Relaxed structures from a DFT study of interstitial H near the interface of nitrided SiO2 on the polar faces of 4H-SiC

They can include metastable forms and reference structures, such as a clean host or a free molecule. Learned potentials proposed many of the starting structures, and made any amorphous part.

A periodic cell (C83H4N13O62Si122, charge -1), relaxed in r2SCAN:
284
Lattice="11.0972 0 0 -0.4268 11.089 0 -0.4669 -0.38 26.8402" pbc="T T T"
C 7.992 0.704 0.545
C 2.035 2.061 0.719
C 3.287 7.279 0.698
C 0.215 7.948 0.683
C 10.138 2.935 0.798
N 5.005 1.382 0.941
C 1.209 5.058 0.872
C 6.317 6.574 0.894
N 8.394 8.813 0.886
N 5.402 9.583 0.888
N 10.552 10.976 0.9
N 7.111 3.589 0.984
N 4.147 4.262 1.006
N 9.248 5.819 0.992
N 2.453 10.252 0.951
Si 7.107 10.013 1.248
Si 9.734 1.136 1.306
Si 5.825 4.793 1.331
Si 8.047 7.088 1.342
Si 5.018 7.87 1.313
Si 2 8.548 1.333
Si 10.055 9.296 1.292
Si 1.582 0.33 1.356
Si 6.685 1.905 1.357
Si 3.749 2.587 1.383
Si 0.768 3.33 1.427
Si 8.774 4.129 1.425
Si 2.938 5.506 1.431
Si 4.141 10.766 1.372
Si -0.164 6.248 1.457
C 9.683 1.133 3.215
C 4.976 7.789 3.226
C 1.989 8.499 3.236
C 10.126 9.24 3.211
C 7.128 10.03 3.187
C 1.576 0.378 3.254
C 6.708 1.85 3.251
C 3.707 2.581 3.279
C 0.744 3.333 3.297
C 8.831 4.088 3.296
C 5.841 4.803 3.277
C 2.875 5.564 3.302
C -0.125 6.288 3.313
C 7.973 7.061 3.251
C 4.136 10.735 3.264
Si 6.696 8.296 3.849
Si 8.835 10.485 3.84
Si 6.274 0.138 3.879
Si 3.283 0.867 3.9
Si 0.299 1.604 3.883
Si 8.403 2.353 3.884
Si 5.424 3.091 3.894
Si 2.453 3.828 3.914
Si 10.543 4.562 3.916
Si 7.535 5.326 3.889
Si 4.588 6.052 3.89
Si 1.587 6.787 3.904
Si 9.678 7.537 3.89
Si 3.703 9.009 3.876
Si 0.719 9.738 3.871
C 6.273 0.134 5.786
C 3.286 0.869 5.796
C 0.298 1.606 5.78
C 8.41 2.349 5.783
C 5.429 3.087 5.792
C 2.445 3.832 5.802
C 10.546 4.568 5.8
C 7.552 5.323 5.788
C 4.578 6.059 5.79
C 1.583 6.79 5.8
C 9.683 7.535 5.786
C 6.694 8.28 5.768
C 3.705 9.005 5.785
C 0.723 9.735 5.775
C 8.834 10.479 5.753
Si 1.578 0.368 6.396
Si 9.687 1.109 6.388
Si 6.704 1.857 6.41
Si 3.726 2.598 6.408
Si 0.733 3.334 6.403
Si 8.828 4.085 6.394
Si 5.85 4.82 6.409
Si 2.875 5.562 6.408
Si -0.132 6.303 6.402
Si 7.974 7.045 6.404
Si 4.992 7.78 6.408
Si 2.003 8.512 6.42
Si 10.113 9.255 6.402
Si 7.126 9.995 6.399
Si 4.138 10.727 6.413
C 1.582 0.364 8.281
C 9.688 1.103 8.273
C 6.705 1.86 8.306
C 3.731 2.602 8.292
C 0.734 3.336 8.289
C 8.825 4.088 8.274
C 5.847 4.82 8.307
C 2.877 5.562 8.293
C -0.135 6.308 8.285
C 7.979 7.043 8.306
C 4.992 7.776 8.308
C 2.003 8.51 8.323
C 10.117 9.258 8.303
C 7.126 9.992 8.3
C 4.138 10.726 8.314
Si -0.119 -0.107 8.93
Si 7.985 0.627 8.929
Si 4.996 1.366 8.937
Si 2.033 2.078 8.886
Si 10.091 2.838 8.862
Si 7.13 3.592 8.93
Si 4.144 4.326 8.942
Si 1.162 5.095 8.886
Si 9.265 5.804 8.925
Si 6.271 6.544 8.938
Si 0.29 8.02 8.947
Si 8.41 8.77 8.933
Si 5.419 9.493 8.942
Si 3.287 7.278 8.951
Si 2.428 10.234 8.951
C 10.086 2.836 10.715
C -0.11 -0.098 10.839
C 7.988 0.632 10.831
C 4.992 1.366 10.835
C 2.044 2.068 10.75
C 7.138 3.597 10.829
C 1.165 5.106 10.751
C 9.271 5.8 10.833
C 6.275 6.544 10.838
C 8.415 8.778 10.832
C 5.414 9.483 10.847
C 4.147 4.328 10.856
C 3.28 7.27 10.863
C 0.279 8.017 10.86
C 2.423 10.229 10.867
Si 0.732 3.334 11.153
Si 9.709 1.143 11.435
Si 6.7 1.872 11.441
Si 8.865 4.064 11.436
Si 7.99 7.047 11.436
Si 1.59 0.394 11.501
Si 3.705 2.6 11.463
Si 5.865 4.821 11.478
Si 2.845 5.54 11.489
Si -0.121 6.276 11.486
Si 4.987 7.75 11.492
Si 1.985 8.495 11.486
Si 10.118 9.28 11.474
Si 7.12 9.998 11.454
Si 4.14 10.726 11.462
C 0.735 3.328 12.879
C 9.727 1.171 13.336
C 6.685 1.883 13.312
C 8 7.058 13.303
C 7.112 10.008 13.343
C 3.69 2.61 13.375
C 8.902 4.05 13.359
C 5.906 4.831 13.396
C 2.827 5.502 13.43
C -0.127 6.252 13.445
C 4.97 7.721 13.418
C 1.97 8.485 13.373
C 10.115 9.312 13.386
C 4.138 10.712 13.355
C 1.594 0.416 13.497
Si 6.257 0.159 13.949
Si 0.359 1.838 13.902
Si 8.408 2.358 13.927
Si 2.214 3.736 13.894
Si -0.373 4.383 13.905
Si 7.664 5.331 13.928
Si 3.686 8.982 13.931
Si 8.807 10.553 13.946
Si 3.336 0.887 14.011
Si 5.425 3.127 13.994
Si 9.678 7.584 13.959
Si 6.701 8.263 13.974
Si 4.553 5.961 14.061
Si 1.569 6.732 14.084
Si 0.721 9.743 14.072
C 0.736 3.3 15.201
O 7.957 5.456 15.543
H 6.714 8.256 15.455
O 3.643 0.968 15.637
O 8.392 2.191 15.567
O 3.492 8.943 15.555
O 8.559 10.737 15.582
N 6.305 0.408 15.693
O 4.554 5.677 15.703
N 9.509 7.781 15.671
N 5.381 3.103 15.756
N 0.743 9.43 15.82
N 1.637 6.796 15.862
Si 7.928 0.752 16.196
Si 5.063 1.464 16.3
H 0.721 3.274 16.29
Si 2.139 8.437 16.297
Si 8.99 6.327 16.437
Si 5.021 4.494 16.742
O 10.361 5.449 16.702
Si -0.614 8.779 16.701
Si 0.618 6.257 17.181
O 6.14 5.171 17.712
O 0.037 7.686 17.722
O 7.929 0.865 17.772
O 3.932 3.929 17.844
O 8.225 6.786 17.753
O 2.601 8.417 17.822
O 9.776 9.697 17.828
O 4.917 1.515 17.915
Si 6.882 6.35 18.533
O 1.176 5.655 18.598
O 5.948 7.667 18.688
O 0.276 0.661 18.83
Si 4.007 2.584 18.767
O 2.518 1.986 18.948
Si 10.018 10.471 19.225
Si 7.623 0.372 19.274
O 6.022 10.336 19.296
Si 2.467 8.853 19.36
O 2.068 10.421 19.353
Si 1.724 0.743 19.564
Si 5.535 8.836 19.738
O 8.998 -0.272 19.781
O 7.451 5.81 19.934
Si 0.693 6.364 20.026
O 3.945 8.781 19.994
O 7.422 1.719 20.129
O 10.154 6.198 20.096
O 1.429 7.834 20.084
O 4.626 2.781 20.232
O -0.365 9.818 20.562
O 8.937 3.872 20.826
Si 8.82 5.504 20.753
O 6.239 8.458 21.127
O 1.431 0.87 21.163
Si 7.929 2.699 21.331
O 1.215 5.638 21.374
Si 5.141 2.595 21.76
Si 0.225 10.682 21.834
O 6.56 3.37 21.885
O 5.471 1.045 22.145
O 7.62 10.425 22.145
O 8.611 6.099 22.219
O 8.666 1.833 22.488
Si 6.645 9.189 22.497
O 10.541 0.056 22.773
O 4.006 3.06 22.777
O 1.278 9.917 22.793
Si 8.982 0.326 22.999
Si 1.337 5.763 22.985
O 5.362 9.794 23.262
O 2.339 6.943 23.424
O 7.417 8.14 23.389
Si 5.312 0.217 23.532
O 1.892 4.363 23.52
Si 7.736 6.567 23.494
O 6.42 5.644 23.622
O -0.059 6.086 23.72
O 3.755 0.183 23.871
Si 3.283 3.737 24.06
Si 2.049 10.349 24.166
O 8.633 0.005 24.564
O 4.279 4.814 24.659
O 4.56 7.367 24.721
O 6.159 0.871 24.772
O 8.697 6.52 24.775
Si 2.981 7.504 24.794
Si 5.49 6.013 24.957
O 2.504 9.034 24.952
O 1.547 0.176 25.111
O 2.709 2.601 25.101
Si 10.17 6.039 25.079
O -0.012 2.178 25.209
O 8.302 2.36 25.339
Si 7.617 0.866 25.511
O 10.008 4.465 25.473
H 6.567 6.906 25.553
Si 1.482 1.699 25.672
Si 9.764 2.907 25.82
O 2.5 6.689 26.131
O -0.271 7.144 26.114
H 0.799 4.683 26.623
O 5.543 5.333 26.576

A periodic cell (C83H4N13O62Si122, charge -1), relaxed in r2SCAN:
284
Lattice="11.0972 0 0 -0.4268 11.089 0 -0.4669 -0.38 26.8402" pbc="T T T"
C 8.044 0.627 0.575
C 2.026 2.059 0.719
C 3.302 7.288 0.709
C 0.228 7.949 0.7
C 10.129 2.936 0.8
C 6.349 6.536 0.775
N 4.963 1.352 0.922
C 1.229 5.055 0.875
N 8.398 8.772 0.905
N 5.421 9.569 0.884
N 10.573 10.959 0.908
N 7.145 3.7 1.038
N 4.217 4.283 0.988
N 9.277 5.838 1.024
N 2.458 10.24 0.952
Si 6.706 1.922 1.121
Si 9.732 1.111 1.298
Si 5.043 7.865 1.295
Si 2.007 8.549 1.341
Si 10.062 9.287 1.303
Si 7.135 10.011 1.269
Si 1.589 0.32 1.365
Si 3.764 2.578 1.364
Si 0.762 3.326 1.425
Si 2.963 5.509 1.433
Si 8.067 7.079 1.416
Si 4.147 10.759 1.369
Si 8.798 4.154 1.453
Si 5.867 4.799 1.464
Si -0.139 6.253 1.477
C 9.699 1.132 3.218
C 6.714 1.869 3.18
C 5.003 7.775 3.215
C 2.005 8.497 3.242
C 10.138 9.238 3.223
C 7.14 10.022 3.203
C 1.59 0.379 3.26
C 3.72 2.593 3.265
C 0.756 3.334 3.3
C 8.856 4.095 3.321
C 5.861 4.839 3.328
C 2.893 5.565 3.305
C -0.104 6.289 3.332
C 7.99 7.056 3.295
C 4.152 10.732 3.26
Si 8.847 10.49 3.847
Si 6.294 0.165 3.85
Si 3.3 0.871 3.892
Si 0.306 1.605 3.885
Si 8.399 2.349 3.86
Si 5.45 3.079 3.877
Si 2.465 3.827 3.914
Si 10.562 4.56 3.933
Si 7.569 5.327 3.93
Si 4.592 6.066 3.917
Si 1.604 6.788 3.915
Si 9.701 7.539 3.912
Si 6.709 8.3 3.87
Si 3.724 9.01 3.871
Si 0.733 9.74 3.878
C 6.286 0.143 5.775
C 3.299 0.875 5.793
C 0.31 1.609 5.785
C 8.418 2.351 5.777
C 5.442 3.093 5.787
C 2.457 3.836 5.804
C 10.562 4.571 5.816
C 7.567 5.326 5.815
C 4.587 6.066 5.808
C 1.597 6.793 5.81
C 9.698 7.537 5.804
C 6.703 8.282 5.783
C 3.72 9.006 5.784
C 0.737 9.737 5.782
C 8.846 10.48 5.761
Si 1.591 0.373 6.399
Si 9.695 1.113 6.388
Si 6.716 1.861 6.407
Si 3.74 2.602 6.407
Si 0.746 3.335 6.411
Si 8.841 4.08 6.403
Si 5.86 4.822 6.418
Si 2.884 5.564 6.42
Si -0.118 6.305 6.415
Si 7.987 7.05 6.421
Si 5.003 7.786 6.423
Si 2.017 8.516 6.425
Si 10.126 9.26 6.412
Si 7.135 10.004 6.4
Si 4.154 10.734 6.407
C 1.592 0.367 8.286
C 9.696 1.107 8.277
C 6.714 1.864 8.309
C 3.741 2.605 8.295
C 0.744 3.338 8.298
C 8.835 4.089 8.284
C 5.855 4.823 8.316
C 2.884 5.564 8.304
C -0.125 6.311 8.297
C 7.988 7.047 8.32
C 4.999 7.78 8.32
C 2.013 8.514 8.329
C 10.126 9.262 8.313
C 7.133 9.998 8.305
C 4.148 10.73 8.314
Si -0.11 -0.102 8.935
Si 7.993 0.632 8.934
Si 5.006 1.369 8.939
Si 2.042 2.081 8.891
Si 10.1 2.839 8.869
Si 7.138 3.594 8.936
Si 1.17 5.097 8.896
Si 9.274 5.806 8.935
Si 6.279 6.548 8.947
Si 8.418 8.776 8.942
Si 5.427 9.499 8.948
Si 4.151 4.328 8.95
Si 3.295 7.282 8.961
Si 0.298 8.025 8.956
Si 2.438 10.238 8.956
C 10.092 2.838 10.723
C -0.104 -0.094 10.847
C 7.993 0.636 10.838
C 4.998 1.368 10.841
C 2.05 2.071 10.757
C 7.143 3.599 10.837
C 1.17 5.109 10.762
C 9.277 5.804 10.843
C 6.279 6.548 10.848
C 8.419 8.782 10.842
C 4.151 4.331 10.865
C 3.284 7.274 10.874
C 0.285 8.021 10.87
C 5.419 9.488 10.855
C 2.429 10.232 10.874
Si 0.737 3.336 11.16
Si 9.714 1.146 11.442
Si 6.705 1.875 11.447
Si 8.871 4.066 11.443
Si 7.995 7.05 11.444
Si 1.595 0.397 11.507
Si 3.71 2.602 11.468
Si 5.87 4.824 11.483
Si 2.849 5.544 11.498
Si -0.116 6.279 11.497
Si 4.991 7.756 11.5
Si 1.989 8.499 11.498
Si 10.122 9.284 11.484
Si 7.124 10.003 11.463
Si 4.146 10.729 11.47
C 0.738 3.331 12.886
C 9.729 1.174 13.345
C 6.688 1.886 13.32
C 8.001 7.06 13.312
C 3.692 2.613 13.38
C 8.906 4.053 13.365
C 5.907 4.834 13.401
C 2.828 5.507 13.441
C 4.971 7.728 13.427
C 1.97 8.49 13.387
C 10.114 9.315 13.398
C 7.113 10.013 13.354
C 4.14 10.715 13.366
C 1.594 0.419 13.505
C -0.124 6.256 13.458
Si 0.362 1.841 13.91
Si 8.41 2.362 13.934
Si 2.217 3.738 13.901
Si -0.37 4.385 13.912
Si 7.665 5.332 13.931
Si 3.685 8.988 13.946
Si 6.258 0.164 13.961
Si 3.336 0.89 14.018
Si 5.425 3.129 13.997
Si 9.679 7.586 13.97
Si 6.702 8.267 13.983
Si 8.807 10.558 13.957
Si 4.556 5.968 14.062
Si 1.572 6.738 14.101
Si 0.718 9.748 14.085
C 0.739 3.302 15.208
O 7.956 5.448 15.548
H 6.715 8.259 15.464
O 3.637 0.971 15.645
O 8.392 2.198 15.576
O 3.485 8.952 15.571
O 8.556 10.745 15.594
N 6.301 0.417 15.709
O 4.554 5.69 15.704
N 9.503 7.776 15.684
N 5.375 3.106 15.758
N 0.729 9.436 15.836
N 1.639 6.808 15.885
Si 7.926 0.763 16.209
Si 5.053 1.472 16.31
H 0.724 3.277 16.297
Si 2.131 8.454 16.318
Si 8.992 6.315 16.44
Si 4.992 4.494 16.734
O 10.368 5.447 16.708
Si -0.629 8.78 16.717
Si 0.615 6.263 17.197
O 6.105 5.146 17.73
O 0.028 7.69 17.741
O 7.932 0.883 17.787
O 3.855 3.932 17.793
O 8.226 6.745 17.765
O 2.58 8.468 17.847
O 9.734 9.681 17.845
O 4.881 1.538 17.926
Si 6.864 6.335 18.521
O 1.156 5.659 18.624
O 5.947 7.669 18.628
O 0.29 0.608 18.849
Si 3.96 2.616 18.756
O 2.503 1.975 19.036
Si 9.989 10.449 19.244
Si 7.612 0.391 19.287
O 6.014 10.345 19.282
Si 2.486 8.852 19.402
O 2.1 10.419 19.473
Si 1.708 0.72 19.638
Si 5.563 8.827 19.702
O 8.98 -0.257 19.813
O 7.415 5.816 19.94
Si 0.675 6.372 20.048
O 3.98 8.739 20.003
O 7.406 1.741 20.141
O 10.132 6.211 20.127
O 1.441 7.826 20.112
O 4.613 2.945 20.183
O -0.415 9.772 20.579
Si 8.782 5.533 20.768
O 8.888 3.907 20.89
O 6.361 8.43 21.042
O 1.337 0.84 21.224
Si 7.901 2.7 21.369
O 1.184 5.642 21.405
Si 5.08 2.617 21.698
O 5.28 1.026 21.938
O 6.514 3.334 21.937
Si 0.126 10.636 21.873
O 8.551 6.18 22.219
O 7.501 10.468 22.238
Si 6.559 9.186 22.449
O 8.661 1.842 22.502
O 3.959 3.107 22.74
O 10.438 -0.02 22.814
O 1.178 9.848 22.822
Si 1.288 5.779 23.013
O 5.125 9.707 22.978
Si 8.898 0.346 23.104
Si 5.195 0.161 23.314
O 2.342 6.92 23.45
Si 7.711 6.628 23.507
O 7.247 8.164 23.455
O 1.829 4.371 23.562
O 3.652 0.202 23.745
O 6.409 5.682 23.688
O -0.107 6.132 23.734
Si 3.182 3.647 24.041
Si 1.999 10.341 24.141
O 6.169 0.74 24.445
O 8.578 0.124 24.669
O 4.591 7.305 24.678
O 4.204 4.664 24.776
Si 5.297 5.85 24.842
O 8.644 6.58 24.805
Si 2.998 7.526 24.792
O 2.579 9.063 24.924
O 1.499 0.129 25.124
O 2.648 2.519 25.067
Si 10.123 6.061 25.105
O -0.058 2.177 25.21
O 8.233 2.451 25.336
Si 7.407 0.989 25.55
O 9.985 4.485 25.471
Si 1.411 1.651 25.683
Si 9.707 2.916 25.816
O 2.543 6.708 26.127
O -0.275 7.149 26.125
O 6.122 5.875 26.222
H 6.197 1.805 26.302
H 0.798 4.685 26.625

A periodic cell (C83H4N13O62Si122, net moment 1 μB), relaxed in r2SCAN:
284
Lattice="11.0972 0 0 -0.4268 11.089 0 -0.4669 -0.38 26.8402" pbc="T T T"
C 7.976 0.707 0.552
C 2.025 2.054 0.702
C 3.274 7.284 0.726
C 0.181 7.947 0.686
C 10.126 2.935 0.801
N 5.002 1.384 0.928
C 1.208 5.06 0.871
N 8.367 8.798 0.887
N 5.392 9.574 0.883
N 2.443 10.248 0.945
N 10.538 10.973 0.904
N 7.098 3.607 0.988
N 4.188 4.297 0.955
N 9.237 5.821 0.999
C 6.301 6.594 0.997
Si 9.724 1.134 1.317
Si 5.004 7.871 1.325
Si 1.98 8.55 1.335
Si 10.035 9.293 1.306
Si 7.092 10.011 1.263
Si 1.572 0.324 1.368
Si 6.675 1.908 1.367
Si 3.756 2.599 1.357
Si 0.763 3.331 1.424
Si 8.775 4.135 1.444
Si 5.844 4.812 1.396
Si 2.937 5.516 1.44
Si 8.034 7.086 1.393
Si 4.13 10.764 1.373
Si -0.171 6.249 1.468
C 9.675 1.137 3.219
C 4.964 7.798 3.241
C 1.977 8.504 3.235
C 10.116 9.245 3.217
C 7.119 10.034 3.192
C 1.571 0.384 3.255
C 6.702 1.86 3.252
C 3.705 2.6 3.256
C 0.74 3.336 3.292
C 8.828 4.092 3.306
C 5.847 4.833 3.292
C 2.875 5.565 3.304
C -0.127 6.291 3.319
C 7.982 7.066 3.286
C 4.13 10.743 3.259
Si 6.266 0.144 3.886
Si 3.279 0.88 3.895
Si 0.292 1.609 3.888
Si 8.4 2.357 3.895
Si 5.419 3.101 3.897
Si 2.447 3.833 3.917
Si 10.542 4.565 3.925
Si 7.546 5.336 3.919
Si 4.577 6.069 3.911
Si 1.583 6.791 3.911
Si 9.684 7.543 3.912
Si 6.689 8.301 3.868
Si 3.689 9.021 3.885
Si 0.711 9.744 3.879
Si 8.828 10.491 3.852
C 6.269 0.141 5.787
C 3.283 0.881 5.79
C 0.293 1.612 5.78
C 8.406 2.355 5.787
C 5.425 3.098 5.789
C 2.441 3.838 5.8
C 10.544 4.573 5.805
C 7.551 5.329 5.803
C 4.574 6.067 5.799
C 1.582 6.796 5.802
C 9.685 7.542 5.799
C 6.69 8.287 5.777
C 3.698 9.014 5.788
C 0.719 9.742 5.777
C 8.829 10.485 5.759
Si 1.575 0.376 6.4
Si 9.683 1.114 6.396
Si 6.7 1.865 6.417
Si 3.722 2.606 6.413
Si 0.73 3.339 6.41
Si 8.827 4.089 6.407
Si 5.847 4.828 6.422
Si 2.87 5.567 6.417
Si -0.133 6.308 6.414
Si 7.974 7.054 6.419
Si 4.987 7.79 6.419
Si 1.998 8.519 6.428
Si 10.111 9.263 6.414
Si 7.122 10.003 6.409
Si 4.133 10.737 6.418
C 1.58 0.371 8.281
C 9.686 1.109 8.276
C 6.702 1.867 8.308
C 3.729 2.609 8.292
C 0.732 3.341 8.292
C 8.824 4.094 8.281
C 5.845 4.826 8.312
C 2.873 5.567 8.297
C -0.137 6.313 8.291
C 7.978 7.049 8.314
C 4.988 7.783 8.312
C 2 8.516 8.325
C 10.115 9.265 8.309
C 7.123 9.999 8.304
C 4.135 10.734 8.315
Si -0.121 -0.1 8.936
Si 7.983 0.634 8.936
Si 4.994 1.373 8.941
Si 2.031 2.085 8.889
Si 10.09 2.843 8.87
Si 7.128 3.598 8.937
Si 4.141 4.332 8.948
Si 1.16 5.1 8.893
Si 9.264 5.809 8.935
Si 6.269 6.551 8.945
Si 8.408 8.777 8.942
Si 5.417 9.5 8.947
Si 3.284 7.284 8.957
Si 0.287 8.027 8.955
Si 2.426 10.241 8.955
C 10.084 2.84 10.721
C -0.112 -0.092 10.843
C 7.987 0.638 10.835
C 4.991 1.372 10.836
C 2.042 2.074 10.751
C 7.137 3.602 10.833
C 1.163 5.111 10.755
C 9.27 5.805 10.839
C 6.274 6.549 10.843
C 8.413 8.783 10.837
C 5.413 9.489 10.848
C 4.146 4.334 10.858
C 3.278 7.276 10.865
C 0.277 8.023 10.864
C 2.421 10.235 10.867
Si 0.73 3.339 11.158
Si 9.707 1.148 11.443
Si 6.699 1.877 11.445
Si 8.864 4.068 11.444
Si 7.989 7.052 11.443
Si 1.587 0.4 11.503
Si 3.703 2.606 11.463
Si 5.864 4.827 11.482
Si 2.844 5.545 11.491
Si -0.123 6.281 11.493
Si 4.985 7.756 11.495
Si 1.984 8.501 11.489
Si 10.117 9.286 11.482
Si 7.119 10.003 11.459
Si 4.14 10.731 11.462
C 0.733 3.333 12.883
C 9.725 1.175 13.344
C 6.685 1.887 13.315
C 8 7.063 13.31
C 7.113 10.011 13.347
C 3.688 2.616 13.373
C 8.901 4.054 13.366
C 5.905 4.835 13.399
C 2.825 5.507 13.428
C -0.128 6.258 13.45
C 4.97 7.726 13.419
C 1.97 8.492 13.374
C 10.114 9.318 13.394
C 4.139 10.717 13.351
C 1.591 0.421 13.494
Si 6.258 0.161 13.947
Si 0.359 1.843 13.907
Si 8.406 2.362 13.936
Si 2.214 3.741 13.895
Si -0.374 4.388 13.91
Si 7.664 5.336 13.933
Si 3.687 8.989 13.929
Si 3.333 0.891 14
Si 5.423 3.13 13.992
Si 9.679 7.59 13.966
Si 6.699 8.267 13.978
Si 8.806 10.557 13.956
Si 4.55 5.966 14.058
Si 1.57 6.739 14.081
Si 0.722 9.749 14.075
C 0.737 3.305 15.205
O 7.957 5.46 15.549
H 6.71 8.261 15.46
O 3.633 0.965 15.624
O 8.386 2.193 15.578
O 3.499 8.952 15.554
O 8.557 10.741 15.595
N 6.305 0.404 15.693
O 4.542 5.675 15.7
N 9.513 7.788 15.681
N 5.377 3.099 15.754
N 0.749 9.437 15.826
N 1.644 6.805 15.859
Si 7.923 0.755 16.207
Si 5.054 1.454 16.282
H 0.723 3.28 16.294
Si 2.148 8.446 16.296
Si 8.991 6.332 16.441
Si 5.006 4.49 16.732
O 10.363 5.455 16.71
Si -0.606 8.785 16.708
Si 0.627 6.261 17.17
O 6.111 5.181 17.713
O 0.049 7.688 17.726
O 7.916 0.869 17.79
O 3.915 3.911 17.829
O 8.215 6.787 17.755
O 2.624 8.426 17.82
O 9.793 9.703 17.844
O 4.883 1.478 17.892
Si 6.866 6.355 18.522
O 1.205 5.662 18.585
Si 3.999 2.561 18.736
O 5.952 7.681 18.713
O 0.272 0.666 18.895
O 2.515 1.993 19.016
Si 10.017 10.462 19.249
Si 7.627 0.378 19.294
O 6.019 10.348 19.337
Si 2.482 8.859 19.355
O 2.076 10.423 19.36
Si 1.728 0.734 19.61
Si 5.539 8.845 19.765
O 8.567 10.805 19.802
O 7.432 5.802 19.925
O 10.157 6.166 20.018
Si 0.694 6.382 19.99
O 3.949 8.781 20.022
O 1.432 7.847 20.073
O 7.434 1.72 20.172
O 4.716 2.744 20.16
O -0.375 9.788 20.587
Si 8.823 5.524 20.704
O 8.879 3.902 20.902
O 1.456 0.813 21.221
O 6.252 8.47 21.163
Si 7.901 2.699 21.386
O 1.176 5.699 21.379
Si 5.1 2.48 21.698
Si 0.225 10.628 21.865
O 6.492 3.283 21.983
O 5.439 0.945 22.124
O 8.685 6.232 22.138
O 7.576 10.494 22.18
O 8.693 1.865 22.534
Si 6.654 9.223 22.52
O 3.81 2.868 22.578
O 10.538 0.021 22.799
O 1.26 9.83 22.833
Si 8.992 0.35 23.029
Si 1.286 5.744 22.985
O 6.353 5.839 23.305
O 5.355 9.739 23.33
O 1.688 4.242 23.407
Si 7.764 6.642 23.375
O 7.488 8.22 23.433
Si 5.29 0.171 23.543
O 2.443 6.766 23.486
Si 3.05 3.514 23.839
O -0.074 6.151 23.753
O 3.732 0.152 23.884
Si 2.071 10.257 24.183
O 4.111 4.598 24.369
Si 5.336 5.615 24.544
O 8.641 0.041 24.598
O 8.576 6.382 24.736
O 6.141 0.87 24.758
Si 3.086 7.389 24.83
O 4.689 7.077 24.877
O 2.693 8.948 24.889
O 2.582 2.47 24.983
Si 10.1 6.022 25.081
O 1.537 0.034 25.158
O -0.095 2.057 25.209
O 8.23 2.401 25.364
O 10.023 4.43 25.445
Si 7.588 0.871 25.525
H 6.775 4.209 25.536
Si 1.403 1.577 25.666
O 6.237 4.986 25.734
Si 9.737 2.882 25.824
O -0.374 7.147 26.112
O 2.501 6.655 26.157
H 0.796 4.69 26.622
